Relaxed structures from a DFT study of these cases:
- Ge in place of one Si atom in the top plane of the Si-terminated ZrSi2(021) surface; axes c < a < b
- Ge in place of one Si atom 0.4 Å below the Si-terminated ZrSi2(021) surface; axes c < a < b
- Ge in place of one Si atom 5.3 Å below the Si-terminated ZrSi2(021) surface; axes c < a < b
- Ge in place of one Si atom 5.6 Å below the Si-terminated ZrSi2(021) surface; axes c < a < b

They can include metastable forms, forms that only their symmetry keeps from distorting, and reference structures, such as a clean host or a free molecule. Many lattices were held, and may come from another functional. Learned potentials proposed many of the starting structures, and made any amorphous part.

A slab (1 Ge, 31 Si and 16 Zr atoms), relaxed in rev-vdW-DF2 with the first 16 atoms held:
48
Lattice="8.4584 0 0 -1.6152 7.2137 0 0 0 25.7" pbc="T T F"
Si 7.926 1.775 5.5
Si 7.119 5.381 5.5
Si 4.59 1.028 5.852
Si 3.782 4.634 5.852
Zr 1.922 0.43 6.544
Zr 1.115 4.037 6.544
Zr 6.049 3.248 6.8
Zr 5.241 6.855 6.8
Si 3.381 2.651 7.493
Si 2.574 6.258 7.493
Si 0.045 1.904 7.844
Si -0.763 5.511 7.844
Si 6.331 1.417 8.789
Si 5.524 5.024 8.789
Si 2.995 0.67 9.141
Si 2.187 4.277 9.141
Zr 0.325 0.073 9.842
Zr -0.483 3.68 9.842
Zr 4.459 2.893 10.144
Zr 3.651 6.501 10.144
Si 1.799 2.298 10.796
Si 0.991 5.905 10.796
Si 6.898 1.547 11.131
Si 6.088 5.153 11.131
Si 4.765 1.069 12.141
Si 3.953 4.674 12.139
Si 1.393 0.313 12.456
Si 0.587 3.921 12.454
Zr 6.384 3.325 13.111
Zr 5.576 6.934 13.112
Zr 2.872 2.537 13.414
Zr 2.064 6.15 13.414
Si 0.199 1.942 14.081
Si -0.609 5.548 14.081
Si 5.396 1.213 14.512
Si 4.59 4.82 14.502
Si 3.222 0.723 15.426
Si 2.411 4.331 15.402
Si 7.414 3.556 15.81
Si 6.61 7.164 15.809
Zr 4.715 2.967 16.46
Zr 3.915 6.553 16.462
Zr 1.268 2.187 16.643
Zr 0.464 5.778 16.644
Si 7.131 1.592 17.323
Si 6.324 5.199 17.323
Si 2.616 4.376 17.739
Ge 3.435 0.772 17.851

A slab (1 Ge, 31 Si and 16 Zr atoms), relaxed in rev-vdW-DF2 with the first 16 atoms held:
48
Lattice="8.4584 0 0 -1.6152 7.2137 0 0 0 25.7" pbc="T T F"
Si 7.926 1.775 5.5
Si 7.119 5.381 5.5
Si 4.59 1.028 5.852
Si 3.782 4.634 5.852
Zr 1.922 0.43 6.544
Zr 1.115 4.037 6.544
Zr 6.049 3.248 6.8
Zr 5.241 6.855 6.8
Si 3.381 2.651 7.493
Si 2.574 6.258 7.493
Si 0.045 1.904 7.844
Si -0.763 5.511 7.844
Si 6.331 1.417 8.789
Si 5.524 5.024 8.789
Si 2.995 0.67 9.141
Si 2.187 4.277 9.141
Zr 0.324 0.073 9.842
Zr -0.483 3.68 9.842
Zr 4.46 2.893 10.143
Zr 3.652 6.501 10.143
Si 1.799 2.298 10.797
Si 0.99 5.905 10.797
Si 6.898 1.548 11.132
Si 6.091 5.154 11.133
Si 4.767 1.07 12.142
Si 3.957 4.676 12.137
Si 1.394 0.314 12.456
Si 0.586 3.921 12.455
Zr 6.386 3.326 13.114
Zr 5.577 6.937 13.114
Zr 2.872 2.541 13.408
Zr 2.065 6.149 13.406
Si 0.199 1.942 14.092
Si -0.61 5.55 14.091
Si 5.4 1.215 14.513
Si 4.585 4.821 14.503
Si 3.217 0.723 15.401
Si 2.402 4.332 15.398
Si 7.415 3.561 15.809
Si 6.608 7.164 15.81
Zr 4.698 2.965 16.456
Zr 3.892 6.55 16.461
Zr 1.286 2.185 16.646
Zr 0.465 5.791 16.652
Si 6.319 5.199 17.325
Ge 7.134 1.595 17.475
Si 3.429 0.773 17.738
Si 2.613 4.379 17.736

A slab (1 Ge, 31 Si and 16 Zr atoms), relaxed in rev-vdW-DF2 with the first 16 atoms held:
48
Lattice="8.4584 0 0 -1.6152 7.2137 0 0 0 25.7" pbc="T T F"
Si 7.926 1.775 5.5
Si 7.119 5.381 5.5
Si 4.59 1.028 5.852
Si 3.782 4.634 5.852
Zr 1.922 0.43 6.544
Zr 1.115 4.037 6.544
Zr 6.049 3.248 6.8
Zr 5.241 6.855 6.8
Si 3.381 2.651 7.493
Si 2.574 6.258 7.493
Si 0.045 1.904 7.844
Si -0.763 5.511 7.844
Si 6.331 1.417 8.789
Si 5.524 5.024 8.789
Si 2.995 0.67 9.141
Si 2.187 4.277 9.141
Zr 0.322 0.073 9.833
Zr -0.487 3.679 9.846
Zr 4.461 2.894 10.148
Zr 3.653 6.501 10.147
Si 1.803 2.324 10.78
Si 1.006 5.884 10.78
Si 6.893 1.544 11.138
Si 6.087 5.155 11.138
Si 4.76 1.068 12.15
Si 3.957 4.677 12.149
Ge 1.39 0.314 12.468
Si 0.583 3.921 12.465
Zr 6.378 3.326 13.124
Zr 5.563 6.932 13.131
Zr 2.871 2.553 13.426
Zr 2.069 6.139 13.426
Si 0.176 1.969 14.124
Si -0.618 5.514 14.125
Si 5.386 1.213 14.519
Si 4.583 4.818 14.521
Si 3.21 0.723 15.418
Si 2.407 4.33 15.423
Si 7.404 3.556 15.846
Si 6.602 7.165 15.83
Zr 4.706 2.954 16.483
Zr 3.899 6.562 16.48
Zr 1.275 2.182 16.671
Zr 0.467 5.789 16.67
Si 7.127 1.587 17.352
Si 6.316 5.207 17.351
Si 3.425 0.771 17.756
Si 2.617 4.379 17.759

A slab (1 Ge, 31 Si and 16 Zr atoms), relaxed in rev-vdW-DF2 with the first 16 atoms held:
48
Lattice="8.4584 0 0 -1.6152 7.2137 0 0 0 25.7" pbc="T T F"
Si 7.926 1.775 5.5
Si 7.119 5.381 5.5
Si 4.59 1.028 5.852
Si 3.782 4.634 5.852
Zr 1.922 0.43 6.544
Zr 1.115 4.037 6.544
Zr 6.049 3.248 6.8
Zr 5.241 6.855 6.8
Si 3.381 2.651 7.493
Si 2.574 6.258 7.493
Si 0.045 1.904 7.844
Si -0.763 5.511 7.844
Si 6.331 1.417 8.789
Si 5.524 5.024 8.789
Si 2.995 0.67 9.141
Si 2.187 4.277 9.141
Zr 0.328 0.07 9.844
Zr -0.484 3.682 9.844
Zr 4.456 2.904 10.136
Zr 3.654 6.49 10.136
Si 1.795 2.302 10.801
Si 0.99 5.901 10.802
Si 6.926 1.552 11.139
Si 6.087 5.153 11.138
Ge 4.718 1.059 12.136
Si 3.951 4.674 12.148
Si 1.386 0.311 12.468
Si 0.577 3.921 12.468
Zr 6.382 3.33 13.127
Zr 5.578 6.929 13.126
Zr 2.849 2.552 13.433
Zr 2.05 6.129 13.434
Si 0.192 1.941 14.098
Si -0.616 5.546 14.1
Si 4.581 4.819 14.522
Si 5.437 1.221 14.563
Si 3.229 0.726 15.417
Si 2.404 4.329 15.43
Si 7.409 3.56 15.833
Si 6.603 7.162 15.832
Zr 4.703 2.959 16.49
Zr 3.898 6.555 16.492
Zr 1.271 2.177 16.664
Zr 0.466 5.791 16.667
Si 7.125 1.592 17.346
Si 6.323 5.201 17.351
Si 3.417 0.77 17.757
Si 2.608 4.374 17.765
